Relaxed structures: HfTi4MoSi4

A uniaxial stress strained HfTi4MoSi4 along [110]. Positive strain is tensile. Indices refer to the conventional cell of the ordered crystal (P4/m). The atoms and the rest of the lattice relaxed, so that the only stress is the imposed one.

HfTi4MoSi4 (P4/m), -2.4% uniaxial strain along [110], relaxed in r2SCAN (VASP):
{"group": "P2/m", "cell": {"a": 6.64, "b": 3.451, "c": 6.646, "beta": 91.66}, "sites": [["Hf", "1a", 0, 0, 0], ["Mo", "1g", 0.5, 0, 0.5], ["Si", "2m", 0.1285, 0, 0.6243], ["Si", "2m", 0.3781, 0, 0.1281], ["Ti", "2n", 0.1811, 0.5, 0.3346], ["Ti", "2n", 0.3326, 0.5, 0.8233]]}

HfTi4MoSi4 (P4/m), -2.4% uniaxial strain along [110], relaxed in PBEsol (VASP):
{"group": "P2/m", "cell": {"a": 6.619, "b": 3.399, "c": 6.622, "beta": 91.7}, "sites": [["Hf", "1a", 0, 0, 0], ["Mo", "1g", 0.5, 0, 0.5], ["Si", "2m", 0.1292, 0, 0.6244], ["Si", "2m", 0.3778, 0, 0.1287], ["Ti", "2n", 0.1807, 0.5, 0.334], ["Ti", "2n", 0.3324, 0.5, 0.8235]]}

HfTi4MoSi4 (P4/m), -1.2% uniaxial strain along [110], relaxed in r2SCAN (VASP):
{"group": "P2/m", "cell": {"a": 6.674, "b": 3.431, "c": 6.676, "beta": 90.83}, "sites": [["Hf", "1a", 0, 0, 0], ["Mo", "1g", 0.5, 0, 0.5], ["Si", "2m", 0.1278, 0, 0.6238], ["Si", "2m", 0.3773, 0, 0.1277], ["Ti", "2n", 0.1804, 0.5, 0.3343], ["Ti", "2n", 0.3334, 0.5, 0.8218]]}

HfTi4MoSi4 (P4/m), -1.2% uniaxial strain along [110], relaxed in PBEsol (VASP):
{"group": "P2/m", "cell": {"a": 6.651, "b": 3.382, "c": 6.652, "beta": 90.85}, "sites": [["Hf", "1a", 0, 0, 0], ["Mo", "1g", 0.5, 0, 0.5], ["Si", "2m", 0.1287, 0, 0.624], ["Si", "2m", 0.3771, 0, 0.1285], ["Ti", "2n", 0.1799, 0.5, 0.3337], ["Ti", "2n", 0.333, 0.5, 0.8221]]}

HfTi4MoSi4 (P4/m), +1.2% uniaxial strain along [110], relaxed in r2SCAN (VASP):
{"group": "P2/m", "cell": {"a": 6.739, "b": 3.398, "c": 6.739, "beta": 90.83}, "sites": [["Hf", "1a", 0, 0, 0], ["Mo", "1g", 0.5, 0, 0.5], ["Si", "2m", 0.127, 0, 0.624], ["Si", "2m", 0.3771, 0, 0.1271], ["Ti", "2n", 0.1812, 0.5, 0.3347], ["Ti", "2n", 0.3338, 0.5, 0.8209]]}

HfTi4MoSi4 (P4/m), +1.2% uniaxial strain along [110], relaxed in PBEsol (VASP):
{"group": "P2/m", "cell": {"a": 6.714, "b": 3.354, "c": 6.714, "beta": 90.84}, "sites": [["Hf", "1a", 0, 0, 0], ["Mo", "1g", 0.5, 0, 0.5], ["Si", "2m", 0.1281, 0, 0.6241], ["Si", "2m", 0.3769, 0, 0.1281], ["Ti", "2n", 0.1804, 0.5, 0.334], ["Ti", "2n", 0.3332, 0.5, 0.8216]]}

HfTi4MoSi4 (P4/m), +2.4% uniaxial strain along [110], relaxed in r2SCAN (VASP):
{"group": "P2/m", "cell": {"a": 6.77, "b": 3.385, "c": 6.772, "beta": 91.65}, "sites": [["Hf", "1a", 0, 0, 0], ["Mo", "1g", 0.5, 0, 0.5], ["Si", "2m", 0.1266, 0, 0.6246], ["Si", "2m", 0.3775, 0, 0.1269], ["Ti", "2n", 0.1826, 0.5, 0.3353], ["Ti", "2n", 0.3334, 0.5, 0.8217]]}

HfTi4MoSi4 (P4/m), +2.4% uniaxial strain along [110], relaxed in PBEsol (VASP):
{"group": "P2/m", "cell": {"a": 6.745, "b": 3.342, "c": 6.746, "beta": 91.66}, "sites": [["Hf", "1a", 0, 0, 0], ["Mo", "1g", 0.5, 0, 0.5], ["Si", "2m", 0.1278, 0, 0.6247], ["Si", "2m", 0.3773, 0, 0.128], ["Ti", "2n", 0.1818, 0.5, 0.3346], ["Ti", "2n", 0.3329, 0.5, 0.8225]]}

HfTi4MoSi4 (P4/m), +2.4% uniaxial strain along [110], other dimensions held, relaxed in r2SCAN (VASP):
{"group": "P2/m", "cell": {"a": 6.788, "b": 3.413, "c": 6.788, "beta": 91.36}, "sites": [["Hf", "1a", 0, 0, 0], ["Mo", "1g", 0.5, 0, 0.5], ["Si", "2m", 0.1271, 0, 0.3773], ["Si", "2m", 0.3756, 0, 0.8731], ["Ti", "2n", 0.1786, 0.5, 0.6662], ["Ti", "2n", 0.3353, 0.5, 0.1823]]}

HfTi4MoSi4 (P4/m), +2.4% uniaxial strain along [110], other dimensions held, relaxed in PBEsol (VASP):
{"group": "P2/m", "cell": {"a": 6.763, "b": 3.367, "c": 6.763, "beta": 91.36}, "sites": [["Hf", "1a", 0, 0, 0], ["Mo", "1g", 0.5, 0, 0.5], ["Si", "2m", 0.1282, 0, 0.3771], ["Si", "2m", 0.3754, 0, 0.872], ["Ti", "2n", 0.1778, 0.5, 0.6667], ["Ti", "2n", 0.3347, 0.5, 0.1814]]}
